Relaxed structures: Fm-3m Cs2PtCl6(100) on I-42d AgInSe2(110)

3 cells of Cs2PtCl6(100) on 3 of AgInSe2(110), with [011] along [1-11]; the film is strained by +2.5% and −3.4% in the plane and +0.7% along its normal. The learned potential PET-MAD placed the film on the substrate, for up to three pairs of terminations. DFT then relaxed up to 6 Å on each side of the interface, with the rest of the substrate held and the rest of the film rigid, and the same atoms of each slab alone.

The interface (33 Ag, 72 Cl, 24 Cs, 33 In, 12 Pt and 66 Se atoms), relaxed in r2SCAN+rVV10:
240
Lattice="7.312 0 0 0.7846 20.9423 0 0 0 57.6" pbc="T T F"
Se 2.698 6.185 6.666
Se 0.522 13.165 6.666
Se 5.658 20.146 6.666
Se 7.332 2.693 7.214
Se 5.156 9.674 7.214
Se 2.981 16.654 7.214
In 6.842 0.235 7.796
Ag 2.326 3.939 7.84
In 4.666 7.216 7.796
Ag 7.462 10.92 7.84
In 2.49 14.196 7.796
Ag 5.286 17.901 7.84
Ag 1.826 6.789 9.044
Ag 6.963 13.77 9.044
Ag 4.787 20.751 9.044
In 6.206 3.61 9.347
Se 6.456 6.192 9.338
In 4.03 10.591 9.347
Se 4.28 13.173 9.338
In 1.854 17.572 9.347
Se 2.104 20.154 9.338
Se 3.831 2.529 9.421
Se 1.655 9.51 9.421
Se 6.791 16.491 9.421
Ag 7.294 0.004 11.494
Se 7.407 2.654 11.469
In 2.56 3.462 11.491
Se 2.64 6.073 11.484
Ag 5.119 6.985 11.494
Se 5.231 9.635 11.469
In 7.696 10.443 11.491
Se 7.776 13.054 11.484
Ag 2.943 13.966 11.494
Se 3.055 16.616 11.469
In 5.521 17.423 11.491
Se 5.6 20.034 11.484
Se 3.74 2.599 13.632
Se 1.565 9.58 13.632
Se 6.701 16.561 13.632
In 3.656 0 13.655
Ag 6.224 3.49 13.655
Se 6.336 6.127 13.678
In 1.48 6.981 13.655
Ag 4.048 10.471 13.655
Se 4.16 13.107 13.678
In 6.616 13.961 13.655
Ag 1.873 17.452 13.655
Se 1.984 20.088 13.678
In 0 0 15.821
Se 7.396 2.599 15.844
Ag 2.568 3.49 15.821
Se 2.68 6.127 15.798
In 5.136 6.981 15.821
Se 5.221 9.58 15.844
Ag 0.392 10.471 15.821
Se 0.504 13.107 15.798
In 2.96 13.961 15.821
Se 3.045 16.561 15.844
Ag 5.528 17.452 15.821
Se 5.64 20.088 15.798
Ag 3.656 0 17.988
Se 3.768 2.636 18.011
In 6.224 3.49 17.988
Se 6.308 6.09 17.965
Ag 1.48 6.981 17.988
Se 1.592 9.617 18.011
In 4.048 10.471 17.988
Se 4.133 13.07 17.965
Ag 6.616 13.961 17.988
Se 6.728 16.598 18.011
In 1.873 17.452 17.988
Se 1.957 20.051 17.965
Se 0.112 2.636 20.132
Se 5.248 9.617 20.132
Se 3.072 16.598 20.132
Ag 0 0 20.155
In 2.568 3.49 20.155
Se 2.653 6.09 20.178
Ag 5.136 6.981 20.155
In 0.392 10.471 20.155
Se 7.789 13.07 20.178
Ag 2.96 13.961 20.155
In 5.528 17.452 20.155
Se 5.613 20.051 20.178
In 3.656 0 22.321
Se 3.74 2.599 22.298
Ag 6.224 3.49 22.321
Se 6.336 6.127 22.344
In 1.48 6.981 22.321
Se 1.565 9.58 22.298
Ag 4.048 10.471 22.321
Se 4.16 13.107 22.344
In 6.616 13.961 22.321
Se 6.701 16.561 22.298
Ag 1.873 17.452 22.321
Se 1.984 20.088 22.344
Se 5.386 9.557 24.35
Ag 5.451 17.462 24.445
In 7.297 0.015 24.466
Se 7.386 2.606 24.531
Ag 2.584 3.468 24.533
Se 2.743 6.125 24.471
In 5.211 6.963 24.509
Ag 0.525 10.575 24.543
Se 0.503 13.189 24.536
In 2.976 14.031 24.463
Se 5.612 20.102 24.489
Se 2.93 16.618 24.567
In 4.122 10.486 26.401
Se 1.805 9.323 26.485
Se 4.26 13.081 26.545
Se 6.547 6.02 26.558
In 1.563 17.462 26.644
Se 1.892 20.058 26.634
Se 3.764 2.535 26.71
In 6.225 3.421 26.73
Se 6.461 16.462 26.698
Ag 4.562 20.755 26.854
Ag 1.899 6.552 26.962
Ag 6.887 13.813 27.037
In 7.617 10.761 27.94
Ag 6.449 0.166 28.038
Ag 4.621 6.979 27.991
Ag 2.422 14.145 28.054
Se 5.414 9.552 28.42
In 5.025 17.573 28.591
In 2.45 3.527 28.733
Se 2.627 16.623 28.83
Se 7.329 2.602 28.929
Se 2.727 5.973 29.345
Se 0.554 12.851 29.268
Se 5.236 19.985 29.251
Cl 3.829 2.178 30.518
Cl 5.829 15.957 30.511
Cs 4.405 12.325 30.725
Cs 6.808 6.122 30.869
Cs 1.181 19.495 30.905
Cl 3.997 8.882 31.101
Cl 3.866 18.139 32.324
Cl 3.109 14.948 32.374
Pt 5.047 16.187 32.745
Cl 2.07 3.872 32.845
Cl 5.361 0.549 32.933
Cl 2.039 0.601 32.912
Pt 3.714 2.22 32.884
Cl 5.382 3.837 32.964
Cl 6.899 17.557 33.142
Cl 2.343 10.782 33.215
Cl 6.268 14.241 33.176
Cl 5.66 10.631 33.345
Cl 2.207 7.477 33.384
Pt 3.916 9.066 33.4
Cl 5.536 7.404 33.596
Cl 4.459 16.269 34.987
Cl 3.679 2.194 35.207
Cs 7.38 2.157 35.489
Cs 4.528 19.659 35.565
Cs 7.652 9.119 35.739
Cl 3.873 9.201 35.746
Cs 4.167 12.677 35.69
Cs 0.813 16.003 35.739
Cs 3.828 5.591 35.8
Cl 0.248 5.599 35.927
Cl 0.523 12.586 35.928
Cl 0.81 19.569 35.919
Cl 1.696 0.243 38.257
Cl 5.676 0.295 38.26
Cl 1.899 3.943 38.26
Cl 5.884 3.994 38.258
Pt 0.263 5.61 38.259
Cl 1.957 7.224 38.257
Cl 5.937 7.276 38.26
Cl 2.161 10.923 38.26
Cl 6.146 10.975 38.258
Pt 0.525 12.591 38.259
Cl 2.219 14.205 38.257
Cl 6.199 14.257 38.26
Cl 2.422 17.904 38.26
Cl 6.407 17.956 38.258
Pt 0.786 19.572 38.259
Cl 0.263 5.61 40.599
Cl 0.525 12.591 40.599
Cl 0.786 19.571 40.599
Cs 0.133 2.119 40.84
Cs 3.919 5.609 40.791
Cs 0.395 9.1 40.84
Cs 4.181 12.59 40.791
Cs 0.656 16.081 40.84
Cs 4.443 19.571 40.791
Cl 3.789 2.119 41.032
Cl 4.05 9.1 41.032
Cl 4.312 16.081 41.032
Cl 2.098 0.504 43.371
Cl 5.424 0.452 43.373
Pt 3.788 2.12 43.372
Cl 5.482 3.733 43.37
Cl 2.15 3.786 43.373
Cl 5.686 7.433 43.373
Cl 2.359 7.485 43.371
Pt 4.05 9.101 43.372
Cl 5.744 10.714 43.37
Cl 2.412 10.767 43.373
Cl 5.947 14.414 43.373
Cl 2.621 14.466 43.371
Pt 4.312 16.081 43.372
Cl 2.674 17.747 43.373
Cl 6.006 17.695 43.37
Cl 3.786 2.118 45.711
Cl 4.048 9.098 45.711
Cl 4.309 16.079 45.711
Cs 0.133 2.113 45.887
Cs 0.394 9.094 45.887
Cs 0.656 16.075 45.887
Cs 3.924 5.607 46.018
Cs 4.186 12.588 46.018
Cs 4.447 19.569 46.018
Cl 0.268 5.605 46.208
Cl 0.529 12.586 46.208
Cl 0.791 19.567 46.208
Cl 1.711 0.223 48.533
Cl 5.692 0.308 48.527
Cl 1.885 3.916 48.528
Cl 5.871 4.003 48.527
Pt 0.265 5.604 48.539
Cl 1.972 7.204 48.533
Cl 5.954 7.288 48.527
Cl 2.147 10.897 48.528
Cl 6.132 10.983 48.527
Pt 0.527 12.584 48.539
Cl 2.234 14.184 48.533
Cl 6.215 14.269 48.527
Cl 2.408 17.878 48.528
Cl 6.394 17.964 48.527
Pt 0.789 19.565 48.539
Cs 0.13 2.114 50.843
Cs 0.391 9.094 50.843
Cs 0.653 16.075 50.843
Cl 0.262 5.6 50.893
Cl 0.523 12.581 50.893
Cl 0.785 19.562 50.893

The strained slab of Fm-3m Cs2PtCl6(100) alone (72 Cl, 24 Cs and 12 Pt atoms), relaxed in r2SCAN+rVV10:
108
Lattice="7.312 0 0 0.7846 20.9423 0 0 0 33.6" pbc="T T F"
Cl 3.786 2.113 6.745
Cl 4.054 9.093 6.745
Cl 4.309 16.074 6.745
Cs 3.922 5.603 6.81
Cs 4.182 12.584 6.811
Cs 4.435 19.566 6.81
Cl 5.406 0.425 9.111
Cl 2.074 0.525 9.11
Pt 3.789 2.113 9.094
Cl 5.504 3.701 9.106
Cl 2.172 3.801 9.114
Cl 5.674 7.408 9.112
Cl 2.343 7.504 9.11
Pt 4.056 9.094 9.094
Cl 5.768 10.684 9.106
Cl 2.437 10.78 9.113
Cl 5.931 14.39 9.113
Cl 2.6 14.484 9.11
Pt 4.311 16.075 9.094
Cl 6.023 17.666 9.106
Cl 2.692 17.76 9.113
Cl 3.791 2.114 11.425
Cl 4.057 9.095 11.425
Cl 4.313 16.076 11.425
Cs 0.134 2.117 11.609
Cs 0.4 9.098 11.608
Cs 0.658 16.079 11.608
Cs 3.923 5.605 11.734
Cs 4.184 12.586 11.734
Cs 4.442 19.566 11.734
Cl 0.266 5.609 11.906
Cl 0.527 12.59 11.906
Cl 0.788 19.571 11.906
Cl 1.698 0.243 14.243
Cl 5.677 0.295 14.245
Cl 1.901 3.943 14.245
Cl 5.886 3.994 14.243
Pt 0.265 5.61 14.244
Cl 1.959 7.224 14.243
Cl 5.939 7.276 14.245
Cl 2.163 10.923 14.245
Cl 6.148 10.975 14.243
Pt 0.527 12.591 14.244
Cl 2.221 14.205 14.243
Cl 6.201 14.257 14.245
Cl 2.424 17.904 14.245
Cl 6.409 17.956 14.243
Pt 0.788 19.572 14.244
Cl 0.265 5.61 16.584
Cl 0.527 12.59 16.584
Cl 0.788 19.571 16.584
Cs 0.135 2.119 16.825
Cs 3.921 5.609 16.776
Cs 0.397 9.1 16.825
Cs 4.183 12.59 16.776
Cs 0.658 16.081 16.825
Cs 4.444 19.571 16.776
Cl 3.791 2.119 17.017
Cl 4.052 9.1 17.017
Cl 4.314 16.081 17.017
Cl 2.099 0.504 19.356
Cl 5.426 0.452 19.358
Pt 3.79 2.12 19.357
Cl 5.484 3.733 19.355
Cl 2.152 3.786 19.358
Cl 5.688 7.433 19.358
Cl 2.361 7.485 19.356
Pt 4.052 9.101 19.357
Cl 5.746 10.714 19.355
Cl 2.414 10.766 19.358
Cl 5.949 14.414 19.358
Cl 2.622 14.466 19.356
Pt 4.313 16.081 19.357
Cl 2.675 17.747 19.358
Cl 6.007 17.695 19.355
Cl 3.788 2.118 21.696
Cl 4.05 9.098 21.696
Cl 4.311 16.079 21.696
Cs 0.135 2.113 21.872
Cs 0.396 9.094 21.872
Cs 0.658 16.074 21.872
Cs 3.926 5.607 22.003
Cs 4.188 12.588 22.003
Cs 4.449 19.569 22.003
Cl 0.27 5.605 22.194
Cl 0.531 12.586 22.194
Cl 0.793 19.567 22.194
Cl 1.713 0.223 24.518
Cl 5.694 0.308 24.513
Cl 1.887 3.916 24.514
Cl 5.873 4.003 24.512
Pt 0.267 5.604 24.524
Cl 1.974 7.203 24.518
Cl 5.956 7.288 24.513
Cl 2.149 10.897 24.514
Cl 6.134 10.983 24.512
Pt 0.529 12.584 24.524
Cl 2.236 14.184 24.518
Cl 6.217 14.269 24.513
Cl 2.41 17.877 24.514
Cl 6.396 17.964 24.512
Pt 0.79 19.565 24.524
Cs 0.132 2.113 26.829
Cs 0.393 9.094 26.829
Cs 0.655 16.075 26.829
Cl 0.264 5.6 26.878
Cl 0.525 12.581 26.878
Cl 0.787 19.562 26.878
